Relaxed structures: Fm-3m BaF2(110) on I-42m Cu2HgSiTe4(110)

2 cells of BaF2(110) on 1 of Cu2HgSiTe4(110), with [1-12] along [1-11]; the film is strained by −0.5% and −4.2% in the plane and +2.3% along its normal. The learned potential PET-MAD placed the film on the substrate, for up to three pairs of terminations. DFT then relaxed up to 6 Å on each side of the interface, with the rest of the substrate held and the rest of the film rigid, and the same atoms of each slab alone.

The interface (18 Ba, 12 Cu, 36 F, 6 Hg, 6 Si and 24 Te atoms), relaxed in r2SCAN+rVV10:
102
Lattice="7.3147 0 0 -2.1922 6.9785 0 0 0 60.48" pbc="T T F"
Te 6.48 0.96 7.545
Cu 4.273 0.499 8.395
Te 5.495 4.478 9.511
Si 7.286 0.018 9.666
Te 2.431 0.739 9.963
Hg 3.092 3.498 10.327
Te 6.084 0.94 11.747
Cu 6.084 3.532 11.839
Cu 1.551 6.949 12.024
Te 1.226 4.424 12.182
Hg 0 0 14.133
Te 2.676 0.945 14.133
Si 2.561 3.489 14.133
Te 5.023 4.142 14.133
Te 1.273 4.435 16.116
Cu 3.657 0 16.297
Cu -1.096 3.489 16.297
Te 6.027 0.945 16.479
Si 0 0 18.462
Te 2.461 0.653 18.462
Hg 2.561 3.489 18.462
Te 5.237 4.435 18.462
Te 6.027 0.945 20.445
Cu 3.657 0 20.626
Cu -1.096 3.489 20.626
Te 1.273 4.435 20.807
Hg 0 0 22.79
Te 2.676 0.945 22.79
Si 2.561 3.489 22.79
Te 5.023 4.142 22.79
Te 1.273 4.435 24.773
Cu 3.657 0 24.954
Cu -1.096 3.489 24.954
Te 6.027 0.945 25.136
Si 0 0 27.119
Te 2.461 0.653 27.119
Hg 2.561 3.489 27.119
Te 5.237 4.435 27.119
Te 6 0.975 29.075
Cu 3.598 0.021 29.349
Cu 6.191 3.559 29.347
Te 1.29 4.431 29.405
Hg -1.842 6.74 30.944
Si 2.543 3.487 31.387
Te 2.768 0.941 31.601
Te 5.059 4.065 31.594
Te 1.354 4.577 33.297
Cu -0.372 2.927 33.864
F 0.043 1.138 34.811
F 5.173 2.777 34.761
Ba 5.046 5.466 35.232
Ba 2.597 1.859 35.288
F 0.134 6.32 35.366
F 3.559 3.858 36.638
Ba 5.98 2.092 37.336
F 1.159 2.675 37.286
F 3.9 6.506 37.258
F 3.631 0.968 37.438
F -1.053 4.672 37.36
Ba 1.466 5.336 37.408
F -0.094 1.147 39.55
Ba 2.414 1.958 39.575
F 4.901 2.86 39.585
F 2.52 4.585 39.645
Ba 4.984 5.493 39.555
F 0.177 6.294 39.561
F 3.583 1.126 41.807
Ba 6.069 1.985 41.808
F 1.24 2.847 41.808
F -1.17 4.615 41.807
Ba 1.315 5.475 41.808
F 3.802 6.336 41.808
F -0.074 1.126 44.034
Ba 2.411 1.985 44.035
F 4.898 2.847 44.035
F 2.487 4.615 44.034
Ba 4.973 5.475 44.035
F 0.144 6.336 44.035
F 3.583 1.126 46.261
Ba 6.069 1.985 46.262
F 1.24 2.847 46.261
F -1.17 4.615 46.261
Ba 1.315 5.475 46.262
F 3.802 6.336 46.261
F -0.074 1.127 48.506
Ba 2.411 1.984 48.483
F 4.903 2.842 48.507
F 2.487 4.617 48.506
Ba 4.972 5.473 48.483
F 0.149 6.332 48.507
F 3.576 1.132 50.727
F 1.251 2.837 50.728
F -1.178 4.621 50.727
F 3.812 6.326 50.728
Ba 6.068 1.983 50.783
Ba 1.315 5.472 50.783
Ba 2.412 1.982 52.845
Ba 4.974 5.471 52.845
F 0 1.07 52.911
F 4.832 2.892 52.915
F 2.561 4.559 52.911
F 0.079 6.381 52.915

The slab of I-42m Cu2HgSiTe4(110) alone (12 Cu, 6 Hg, 6 Si and 24 Te atoms), relaxed in r2SCAN+rVV10:
48
Lattice="7.3147 0 0 -2.1922 6.9785 0 0 0 40.32" pbc="T T F"
Te 6.48 0.96 7.073
Cu 4.273 0.499 7.924
Te 5.495 4.478 9.039
Si 7.286 0.018 9.194
Te 2.431 0.739 9.491
Hg 3.092 3.498 9.855
Te 6.084 0.94 11.276
Cu 6.084 3.532 11.368
Cu 1.551 6.949 11.553
Te 1.226 4.424 11.711
Hg 0 0 13.662
Te 2.676 0.945 13.662
Si 2.561 3.489 13.662
Te 5.023 4.142 13.662
Te 1.273 4.435 15.645
Cu 3.657 0 15.826
Cu -1.096 3.489 15.826
Te 6.027 0.945 16.007
Si 0 0 17.99
Te 2.461 0.653 17.99
Hg 2.561 3.489 17.99
Te 5.237 4.435 17.99
Te 6.027 0.945 19.973
Cu 3.657 0 20.154
Cu -1.096 3.489 20.154
Te 1.273 4.435 20.336
Hg 0 0 22.319
Te 2.676 0.945 22.319
Si 2.561 3.489 22.319
Te 5.023 4.142 22.319
Te 1.273 4.435 24.302
Cu 3.657 0 24.483
Cu -1.096 3.489 24.483
Te 6.027 0.945 24.664
Si 0 0 26.647
Te 2.461 0.653 26.647
Hg 2.561 3.489 26.647
Te 5.237 4.435 26.647
Te 5.961 0.963 28.572
Cu -1.012 3.483 28.762
Cu 3.523 0.035 28.936
Te 1.343 4.419 29.034
Hg 0.467 0.043 30.438
Te 4.997 4.259 30.81
Si 2.541 3.5 31.104
Te 2.886 0.957 31.248
Cu -0.488 3.981 32.364
Te 1.718 4.436 33.212

The strained slab of Fm-3m BaF2(110) alone (18 Ba and 36 F atoms), relaxed in r2SCAN+rVV10:
54
Lattice="7.3147 0 0 -2.1922 6.9785 0 0 0 32" pbc="T T F"
F -0.011 1.08 7.132
F 4.837 2.89 7.13
F 2.551 4.569 7.132
F 0.084 6.38 7.13
Ba 2.412 1.986 7.184
Ba 4.973 5.475 7.184
F 3.573 1.134 9.309
Ba 6.069 1.986 9.257
F 1.251 2.838 9.308
F -1.181 4.624 9.309
Ba 1.315 5.475 9.257
F 3.813 6.328 9.308
F -0.076 1.129 11.533
F 4.9 2.845 11.533
F 2.485 4.618 11.533
F 0.146 6.335 11.533
Ba 2.411 1.987 11.553
Ba 4.972 5.476 11.553
F 3.583 1.128 13.773
Ba 6.068 1.987 13.773
F 1.24 2.849 13.773
F -1.171 4.617 13.773
Ba 1.315 5.477 13.773
F 3.801 6.338 13.773
F -0.075 1.128 15.999
Ba 2.411 1.987 16
F 4.897 2.849 16
F 2.486 4.617 15.999
Ba 4.972 5.477 16
F 0.144 6.338 16
F 3.583 1.128 18.226
Ba 6.068 1.987 18.227
F 1.24 2.849 18.227
F -1.171 4.617 18.226
Ba 1.315 5.477 18.227
F 3.801 6.338 18.227
Ba 2.41 1.986 20.448
Ba 4.972 5.475 20.448
F -0.075 1.129 20.471
F 4.902 2.844 20.472
F 2.487 4.619 20.471
F 0.148 6.334 20.472
F 3.575 1.134 22.692
Ba 6.068 1.985 22.749
F 1.251 2.839 22.694
F -1.178 4.623 22.692
Ba 1.314 5.474 22.749
F 3.812 6.328 22.694
Ba 2.412 1.984 24.81
Ba 4.973 5.474 24.81
F -0.001 1.072 24.876
F 4.832 2.894 24.88
F 2.56 4.561 24.876
F 0.078 6.383 24.88
